Relaxed surfaces of BeH2 (Ibam)

Miller indices refer to the conventional cell with roughly a = 8.9 Å, b = 4.1 Å, c = 7.6 Å. A slab's termination, or an adsorbate's site, needn't be the most stable one. Unless it was free, the lattice is the bulk crystal's, which may come from another functional.

A (110) slab (18 Be and 36 H atoms), relaxed in r2SCAN:
54
Lattice="6.2302 0 0 -1.5532 6.0335 0 0 0 23.9524" pbc="T T F"
H 5.651 0.81 6.842
H 1.154 2.397 6.919
H 2.895 3.799 7.276
H 1.671 0.218 7.624
Be 0.649 1.219 7.557
H 5.009 4.381 7.619
Be 1.748 3.217 7.925
H 3.894 1.676 8.123
Be 5.024 0.84 8.158
Be 3.751 4.402 8.268
H 0.967 4.291 8.381
Be -0.204 5.058 8.357
H 3.171 5.616 8.736
H -0.064 1.424 8.814
H 1.997 2.398 9.085
Be 3.413 2.362 9.286
H 3.914 3.668 9.481
H -0.553 5.354 9.712
H 3.757 1.602 10.428
H 0.052 3.339 10.768
Be 0.101 4.768 10.838
H 1.459 5.181 10.784
H 3.487 5.497 11.392
H 0.259 1.276 11.501
Be 3.602 1.996 11.792
Be -0.167 2.562 11.95
H 2.489 2.879 11.855
Be 2.168 5.575 11.95
H -0.522 5.213 12.044
Be 6.129 0.037 12.108
H 4.711 2.654 12.399
H 3.317 0.798 12.507
H 0.531 2.968 13.131
Be 1.903 3.372 13.062
H 1.963 4.79 13.115
H 5.709 0.089 13.471
H 2.633 2.884 14.187
H 1.44 0.756 14.419
Be -1.253 5.98 14.614
H -0.865 4.616 14.815
H 4.935 2.378 15.086
H 3.511 0.523 15.164
Be 2.259 3.148 15.543
H 1.225 4.092 15.518
Be 2.191 0.781 15.632
Be 4.655 1.126 15.741
H 5.746 0.24 15.777
Be -0.01 4.58 15.975
H 1.857 1.995 16.281
Be 4.559 3.018 16.343
H 3.334 3.758 16.276
H 0.268 5.836 16.624
H -0.656 3.8 16.98
H 4.469 1.726 17.057

A (010) slab (30 Be and 60 H atoms), relaxed in r2SCAN:
90
Lattice="7.634 0 0 0 8.9525 0 0 0 23.4743" pbc="T T F"
H 4.761 3.293 6.566
H 0.944 5.632 6.566
H 2.672 4.002 6.745
H 6.489 4.922 6.745
H 7.1 2.646 6.796
H 3.283 6.279 6.796
Be 6.031 3.609 7.087
Be 2.214 5.315 7.087
Be 3.824 3.758 7.567
Be 0.007 5.167 7.567
Be 7.455 2.916 8.189
Be 3.638 6.009 8.189
H 0.654 4.076 8.28
H 4.471 4.849 8.28
H 3.424 2.744 8.489
H 6.136 3.367 8.528
H 2.319 5.557 8.528
H 7.241 6.18 8.489
H 2.651 0.647 8.704
H 4.933 0.918 8.714
H 1.116 8.006 8.714
H 6.468 8.278 8.704
H 0.307 1.74 8.775
H 4.124 7.184 8.775
Be 3.702 1.515 9.146
Be 7.519 7.409 9.146
Be 5.696 0.102 9.618
Be 1.879 8.823 9.618
Be 0.07 1.494 10.165
Be 3.887 7.431 10.165
H 6.448 0.923 10.517
H 2.631 8.001 10.517
H 1.127 0.63 10.578
H 3.651 1.68 10.565
H 7.468 7.244 10.565
H 4.944 8.295 10.578
H 0.166 2.758 10.817
H 4.967 3.567 10.81
H 2.655 3.778 10.775
H 6.472 5.146 10.775
H 1.15 5.357 10.81
H 3.983 6.167 10.817
Be 3.741 2.955 11.202
Be 7.558 5.969 11.202
Be 5.727 4.374 11.716
Be 1.91 4.551 11.716
Be 0.078 2.955 12.229
Be 3.895 5.969 12.229
H 3.653 2.758 12.615
H 6.486 3.567 12.621
H 2.669 5.357 12.621
H 7.47 6.167 12.615
H 1.164 3.778 12.656
H 4.981 5.146 12.656
H 2.692 0.63 12.853
H 5.005 0.923 12.915
H 0.168 1.68 12.866
H 3.985 7.244 12.866
H 1.188 8.001 12.915
H 6.509 8.295 12.853
Be 3.749 1.494 13.266
Be 7.566 7.431 13.266
Be 5.757 0.102 13.813
Be 1.94 8.823 13.813
Be 0.117 1.515 14.286
Be 3.934 7.409 14.286
H 1.168 0.647 14.728
H 6.52 0.918 14.717
H 3.512 1.74 14.656
H 7.329 7.184 14.656
H 2.703 8.006 14.717
H 4.985 8.278 14.728
H 0.395 2.744 14.943
H 5.317 3.367 14.903
H 1.5 5.557 14.903
H 4.212 6.18 14.943
Be 3.998 2.916 15.243
H 3.165 4.076 15.151
H 6.982 4.849 15.151
Be 0.181 6.009 15.243
Be 7.629 3.758 15.864
Be 3.812 5.167 15.864
Be 5.422 3.609 16.344
Be 1.605 5.315 16.344
H 4.353 2.646 16.635
H 0.536 6.279 16.635
H 1.147 4.002 16.686
H 4.964 4.922 16.686
H 6.692 3.293 16.865
H 2.875 5.632 16.865
